Relaxed structures: Ag(001) on Ti-ended Ti3AlC2(0001) (312 MAX structure)

The metal film is strained to fit the substrate, and the learned potential PET-MAD placed it. DFT then relaxed the substrate's upper half and the film's two nearest planes, with the rest of the film rigid.

The interface (44 Ag, 24 Al, 48 C and 72 Ti atoms), relaxed in r2SCAN+rVV10:
188
Lattice="4.5959 7.9603 0 -10.7237 2.6534 0 0 0 35.7486" pbc="T T F"
Al 0 0 5.5
Al -7.66 2.653 5.5
Al -4.596 2.653 5.5
Al -1.532 2.653 5.5
Al 1.532 2.653 5.5
Al -6.128 5.307 5.5
Al -3.064 5.307 5.5
Al 0 5.307 5.5
Al 3.064 5.307 5.5
Al -4.596 7.96 5.5
Al -1.532 7.96 5.5
Al 1.532 7.96 5.5
Ti -1.532 0.884 7.735
Ti -9.192 3.538 7.735
Ti -6.128 3.538 7.735
Ti -3.064 3.538 7.735
Ti 0 3.538 7.735
Ti -7.66 6.191 7.735
Ti -4.596 6.191 7.735
Ti -1.532 6.191 7.735
Ti 1.532 6.191 7.735
Ti -6.128 8.845 7.735
Ti -3.064 8.845 7.735
Ti 0 8.845 7.735
C -6.128 1.769 8.824
C -3.064 1.769 8.824
C 0 1.769 8.824
C -7.66 4.423 8.824
C -4.596 4.422 8.824
C -1.532 4.423 8.824
C 1.532 4.423 8.824
C -6.128 7.076 8.824
C -3.064 7.076 8.824
C 0 7.076 8.824
C 3.064 7.076 8.824
C -4.596 9.729 8.824
Ti 0 0 10.103
Ti -7.66 2.653 10.103
Ti -4.596 2.653 10.103
Ti -1.532 2.653 10.103
Ti 1.532 2.653 10.103
Ti -6.128 5.307 10.103
Ti -3.064 5.307 10.103
Ti 0 5.307 10.103
Ti 3.064 5.307 10.103
Ti -4.596 7.96 10.103
Ti -1.532 7.96 10.103
Ti 1.532 7.96 10.103
C -1.532 0.884 11.401
C -9.192 3.538 11.401
C -6.128 3.538 11.401
C -3.064 3.538 11.401
C 0 3.538 11.401
C -7.66 6.191 11.401
C -4.596 6.191 11.401
C -1.532 6.191 11.401
C 1.532 6.191 11.401
C -6.128 8.845 11.401
C -3.064 8.845 11.401
C 0 8.845 11.401
Ti -6.128 1.769 12.473
Ti -3.064 1.769 12.473
Ti 0 1.769 12.473
Ti -7.66 4.423 12.473
Ti -4.596 4.423 12.473
Ti -1.532 4.422 12.473
Ti 1.532 4.422 12.473
Ti -6.128 7.076 12.473
Ti -3.064 7.076 12.473
Ti 0 7.076 12.473
Ti 3.064 7.076 12.473
Ti -4.596 9.729 12.473
Al -7.663 2.656 14.765
Al -4.596 2.654 14.765
Al -1.533 2.651 14.767
Al 1.528 2.654 14.767
Al -6.131 5.31 14.766
Al -3.065 5.307 14.765
Al -0.001 5.306 14.766
Al 3.061 5.308 14.767
Al -4.6 7.963 14.766
Al -1.533 7.961 14.764
Al 1.532 7.959 14.767
Al 4.592 7.96 14.768
Ti -6.131 1.772 17.048
Ti -4.598 4.426 17.05
Ti -3.067 1.766 17.055
Ti -0.007 1.766 17.06
Ti -7.665 4.428 17.053
Ti -1.536 4.418 17.056
Ti 1.528 4.422 17.059
Ti -6.132 7.082 17.053
Ti -3.068 7.077 17.051
Ti -0.002 7.073 17.054
Ti 3.059 7.075 17.06
Ti -4.602 9.733 17.055
C -1.537 0.879 18.141
C -9.197 3.541 18.133
C -6.131 3.545 18.123
C -3.067 3.534 18.13
C -0.006 3.532 18.137
C -7.664 6.198 18.133
C -4.597 6.196 18.128
C -1.536 6.186 18.129
C 1.526 6.189 18.137
C -6.131 8.849 18.138
C -3.067 8.848 18.125
C -0.005 8.843 18.128
Ti -1.541 2.634 19.422
Ti -7.662 2.662 19.403
Ti -4.603 2.659 19.402
Ti 1.528 2.653 19.417
Ti -6.129 5.33 19.403
Ti -3.069 5.296 19.407
Ti -0.007 5.291 19.412
Ti 3.062 5.321 19.422
Ti -4.597 7.968 19.415
Ti -1.538 7.952 19.397
Ti 1.524 7.957 19.42
Ti 4.591 7.957 19.43
C -0.004 1.742 20.741
C -6.137 1.799 20.694
C -3.086 1.752 20.731
C -4.6 4.437 20.714
C -1.541 4.383 20.731
C 1.52 4.423 20.731
C -7.661 4.45 20.71
C -6.123 7.102 20.719
C -3.057 7.067 20.721
C -0.024 7.066 20.722
C 3.056 7.072 20.742
C -4.583 9.728 20.731
Ti -6.136 3.589 21.741
Ti -3.021 8.839 21.743
Ti -0.057 8.845 21.744
Ti -1.556 0.866 21.819
Ti -9.169 3.533 21.771
Ti -3.084 3.509 21.776
Ti -0.005 3.494 21.783
Ti -1.535 6.135 21.759
Ti -7.656 6.23 21.766
Ti -4.588 6.209 21.767
Ti 1.495 6.193 21.774
Ti -6.114 8.863 21.815
Ag 0.227 0.493 24.143
Ag -6.022 2.464 24.126
Ag -1.654 2.75 24.101
Ag -3.779 4.89 24.118
Ag 0.396 4.853 24.113
Ag -8.229 4.955 24.123
Ag -6.02 6.9 24.122
Ag 2.818 6.449 24.163
Ag -1.622 7.2 24.162
Ag 0.952 8.623 24.167
Ag -3.99 8.949 24.194
Ag 0.403 2.586 26.103
Ag -3.88 2.787 26.088
Ag -8.241 3.005 26.134
Ag -1.689 4.788 26.101
Ag -6.001 4.863 26.058
Ag -3.807 6.884 26.133
Ag -8.123 7.089 26.117
Ag -1.765 0.632 26.191
Ag 0.557 6.685 26.174
Ag -5.913 9.036 26.197
Ag -1.552 8.828 26.306
Ag -1.759 2.669 28.091
Ag -6.076 2.91 28.091
Ag -10.393 3.151 28.091
Ag 0.47 4.599 28.091
Ag -3.848 4.84 28.091
Ag -8.165 5.081 28.091
Ag 2.698 6.528 28.091
Ag -1.619 6.77 28.091
Ag -5.937 7.011 28.091
Ag 0.609 8.699 28.091
Ag -3.709 8.941 28.091
Ag -1.828 0.618 30.129
Ag 0.4 2.548 30.129
Ag -3.917 2.789 30.129
Ag -8.235 3.031 30.129
Ag -1.689 4.719 30.129
Ag -6.006 4.96 30.129
Ag 0.539 6.649 30.129
Ag -3.778 6.89 30.129
Ag -8.095 7.131 30.129
Ag -1.55 8.82 30.129
Ag -5.867 9.061 30.129

The substrate's slab alone (24 Al, 48 C and 72 Ti atoms), relaxed in r2SCAN+rVV10:
144
Lattice="4.5959 7.9603 0 -10.7237 2.6534 0 0 0 35.7486" pbc="T T F"
Al 0 0 5.5
Al -7.66 2.653 5.5
Al -4.596 2.653 5.5
Al -1.532 2.653 5.5
Al 1.532 2.653 5.5
Al -6.128 5.307 5.5
Al -3.064 5.307 5.5
Al 0 5.307 5.5
Al 3.064 5.307 5.5
Al -4.596 7.96 5.5
Al -1.532 7.96 5.5
Al 1.532 7.96 5.5
Ti -1.532 0.884 7.735
Ti -9.192 3.538 7.735
Ti -6.128 3.538 7.735
Ti -3.064 3.538 7.735
Ti 0 3.538 7.735
Ti -7.66 6.191 7.735
Ti -4.596 6.191 7.735
Ti -1.532 6.191 7.735
Ti 1.532 6.191 7.735
Ti -6.128 8.845 7.735
Ti -3.064 8.845 7.735
Ti 0 8.845 7.735
C -6.128 1.769 8.824
C -3.064 1.769 8.824
C 0 1.769 8.824
C -7.66 4.423 8.824
C -4.596 4.422 8.824
C -1.532 4.423 8.824
C 1.532 4.423 8.824
C -6.128 7.076 8.824
C -3.064 7.076 8.824
C 0 7.076 8.824
C 3.064 7.076 8.824
C -4.596 9.729 8.824
Ti 0 0 10.103
Ti -7.66 2.653 10.103
Ti -4.596 2.653 10.103
Ti -1.532 2.653 10.103
Ti 1.532 2.653 10.103
Ti -6.128 5.307 10.103
Ti -3.064 5.307 10.103
Ti 0 5.307 10.103
Ti 3.064 5.307 10.103
Ti -4.596 7.96 10.103
Ti -1.532 7.96 10.103
Ti 1.532 7.96 10.103
C -1.532 0.884 11.401
C -9.192 3.538 11.401
C -6.128 3.538 11.401
C -3.064 3.538 11.401
C 0 3.538 11.401
C -7.66 6.191 11.401
C -4.596 6.191 11.401
C -1.532 6.191 11.401
C 1.532 6.191 11.401
C -6.128 8.845 11.401
C -3.064 8.845 11.401
C 0 8.845 11.401
Ti -6.128 1.769 12.473
Ti -3.064 1.769 12.473
Ti 0 1.769 12.473
Ti -7.66 4.423 12.473
Ti -4.596 4.423 12.473
Ti -1.532 4.422 12.473
Ti 1.532 4.422 12.473
Ti -6.128 7.076 12.473
Ti -3.064 7.076 12.473
Ti 0 7.076 12.473
Ti 3.064 7.076 12.473
Ti -4.596 9.729 12.473
Al 0 0 14.757
Al -7.66 2.653 14.757
Al -4.596 2.653 14.757
Al -1.532 2.653 14.757
Al 1.532 2.653 14.757
Al -6.128 5.307 14.757
Al -3.064 5.307 14.757
Al 0 5.307 14.757
Al 3.064 5.307 14.757
Al -4.596 7.96 14.757
Al -1.532 7.96 14.757
Al 1.532 7.96 14.757
Ti -6.128 1.769 17.043
Ti -3.064 1.769 17.043
Ti 0 1.769 17.043
Ti -7.66 4.423 17.043
Ti -4.596 4.423 17.043
Ti -1.532 4.423 17.043
Ti 1.532 4.423 17.043
Ti -6.128 7.076 17.043
Ti -3.064 7.076 17.043
Ti 0 7.076 17.043
Ti 3.064 7.076 17.043
Ti -4.596 9.73 17.043
C -1.532 0.885 18.118
C -9.192 3.538 18.118
C -6.128 3.538 18.118
C -3.064 3.538 18.118
C 0 3.538 18.118
C -7.66 6.192 18.118
C -4.596 6.192 18.118
C -1.532 6.192 18.118
C 1.532 6.192 18.118
C -6.128 8.845 18.118
C -3.064 8.845 18.118
C 0 8.845 18.118
Ti 0 0 19.396
Ti -7.66 2.654 19.396
Ti -4.596 2.654 19.396
Ti -1.532 2.654 19.396
Ti 1.532 2.654 19.396
Ti -6.128 5.307 19.396
Ti -3.064 5.307 19.396
Ti 0 5.307 19.396
Ti 3.064 5.307 19.396
Ti -4.596 7.961 19.396
Ti -1.532 7.961 19.396
Ti 1.532 7.961 19.396
C -6.128 1.769 20.725
C -3.064 1.769 20.725
C 0 1.769 20.725
C -7.66 4.423 20.725
C -4.596 4.422 20.725
C -1.532 4.422 20.725
C 1.532 4.422 20.725
C -6.128 7.076 20.725
C -3.064 7.076 20.725
C 0 7.076 20.725
C 3.064 7.076 20.725
C -4.596 9.729 20.725
Ti -1.532 0.884 21.748
Ti -9.192 3.538 21.748
Ti -6.128 3.538 21.748
Ti -3.064 3.538 21.748
Ti 0 3.538 21.748
Ti -7.66 6.191 21.748
Ti -4.596 6.191 21.748
Ti -1.532 6.191 21.748
Ti 1.532 6.191 21.748
Ti -6.128 8.845 21.748
Ti -3.064 8.845 21.748
Ti 0 8.845 21.748

The strained film alone (44 Ag atoms), relaxed in r2SCAN+rVV10:
44
Lattice="4.5959 7.9603 0 -10.7237 2.6534 0 0 0 35.7486" pbc="T T F"
Ag 0.247 0.661 24.213
Ag -1.842 2.832 24.213
Ag -6.159 3.073 24.213
Ag 0.386 4.761 24.213
Ag -3.931 5.003 24.213
Ag -8.248 5.244 24.213
Ag 2.615 6.691 24.213
Ag -1.703 6.932 24.213
Ag -6.02 7.174 24.213
Ag 0.526 8.862 24.213
Ag -3.792 9.103 24.213
Ag -1.911 0.782 26.12
Ag 0.317 2.711 26.12
Ag -4 2.953 26.12
Ag -8.317 3.194 26.12
Ag 2.546 4.641 26.12
Ag -1.772 4.882 26.12
Ag -6.089 5.124 26.12
Ag 0.457 6.812 26.12
Ag -3.861 7.053 26.12
Ag -1.632 8.983 26.12
Ag -5.95 9.225 26.12
Ag 0.25 0.663 28.076
Ag -1.839 2.834 28.076
Ag -6.156 3.076 28.076
Ag 0.39 4.764 28.076
Ag -3.928 5.005 28.076
Ag -8.245 5.247 28.076
Ag 2.618 6.694 28.076
Ag -1.699 6.935 28.076
Ag -6.017 7.176 28.076
Ag 0.529 8.865 28.076
Ag -3.788 9.106 28.076
Ag -1.908 0.784 30.114
Ag 0.32 2.714 30.114
Ag -3.997 2.955 30.114
Ag -8.315 3.196 30.114
Ag 2.548 4.643 30.114
Ag -1.769 4.885 30.114
Ag -6.086 5.126 30.114
Ag 0.459 6.814 30.114
Ag -3.858 7.056 30.114
Ag -1.63 8.985 30.114
Ag -5.947 9.227 30.114
